Relaxed crystal structures

MgInN (P4/nmm), relaxed in r2SCAN:
{"group": "P4/nmm", "origin": 2, "cell": {"a": 3.913, "c": 7.077}, "sites": [["Mg", "2a", 0.75, 0.25, 0], ["In", "2c", 0.25, 0.25, 0.4039], ["N", "2c", 0.25, 0.25, 0.1096]]}

MgInN (P-3m1), relaxed in r2SCAN:
{"group": "P-3m1", "cell": {"a": 3.688, "c": 8.548}, "sites": [["Mg", "2d", "2/3", "1/3", 0.1091], ["N", "2d", "1/3", "2/3", 0.1435], ["In", "2d", "1/3", "2/3", 0.3881]]}

MgInN (P-3m1), relaxed in r2SCAN:
{"group": "P-3m1", "cell": {"a": 3.438, "c": 18.77}, "sites": [["In", "1a", 0, 0, 0], ["N", "2d", "1/3", "2/3", 0.0725], ["Mg", "2d", "2/3", "1/3", 0.1198], ["Mg", "2d", "1/3", "2/3", 0.2329], ["N", "2d", "2/3", "1/3", 0.2295], ["In", "2d", "2/3", "1/3", 0.3548], ["In", "1b", 0, 0, 0.5]]}

Mg5In3N4 (P-3m1), no spin, relaxed in r2SCAN:
{"group": "P-3m1", "cell": {"a": 3.484, "c": 17.653}, "sites": [["Mg", "1a", 0, 0, 0], ["N", "2d", "1/3", "2/3", 0.0777], ["Mg", "2d", "2/3", "1/3", 0.108], ["Mg", "2d", "1/3", "2/3", 0.2121], ["N", "2d", "2/3", "1/3", 0.2307], ["In", "2d", "2/3", "1/3", 0.3506], ["In", "1b", 0, 0, 0.5]]}

MgInN (P2221), relaxed in r2SCAN:
{"group": "P222_1", "cell": {"a": 5.259, "b": 11.518, "c": 5.391}, "sites": [["N", "2a", 0.703, 0, 0], ["Mg", "2d", 0.5, 0.1158, 0.25], ["Mg", "2d", 0.5, 0.8878, 0.25], ["Mg", "2c", 0, 0.9356, 0.25], ["N", "4e", 0.2426, 0.1731, 0.9847], ["In", "4e", 0.1385, 0.3395, 0.0019], ["In", "2b", 0.6727, 0.5, 0]]}

MgInN (R-3m), relaxed in r2SCAN:
{"group": "R-3m", "cell": {"a": 3.49, "c": 30.784}, "sites": [["N", "6c", 0, 0, 0.3774], ["Mg", "6c", 0, 0, 0.6963], ["In", "6c", 0, 0, 0.1025]]}

MgInN (I-4m2), relaxed in r2SCAN:
{"group": "I-4m2", "cell": {"a": 3.817, "c": 28.331}, "sites": [["In", "2a", 0, 0, 0], ["N", "4f", 0, 0.5, 0.0464], ["Mg", "4e", 0, 0, 0.1003], ["Mg", "4e", 0, 0, 0.4242], ["N", "4f", 0, 0.5, 0.8884], ["In", "4f", 0, 0.5, 0.8094], ["In", "2c", 0, 0.5, 0.25]]}

MgNH (P4/nmm), no spin, relaxed in r2SCAN:
{"group": "P4/nmm", "origin": 2, "cell": {"a": 3.938, "c": 4.392}, "sites": [["Mg", "2a", 0.75, 0.25, 0], ["N", "2c", 0.25, 0.25, 0.1743], ["H", "2c", 0.25, 0.25, 0.407]]}

MgNH (P-3m1), no spin, relaxed in r2SCAN:
{"group": "P-3m1", "cell": {"a": 3.583, "c": 6.13}, "sites": [["Mg", "2d", "2/3", "1/3", 0.1527], ["N", "2d", "1/3", "2/3", 0.1957], ["H", "2d", "1/3", "2/3", 0.3628]]}

MgInN (R-3m), relaxed in r2SCAN:
{"group": "R-3m", "cell": {"a": 3.683, "c": 25.711}, "sites": [["Mg", "6c", 0, 0, 0.1304], ["In", "6c", 0, 0, 0.2958], ["N", "6c", 0, 0, 0.2145]]}
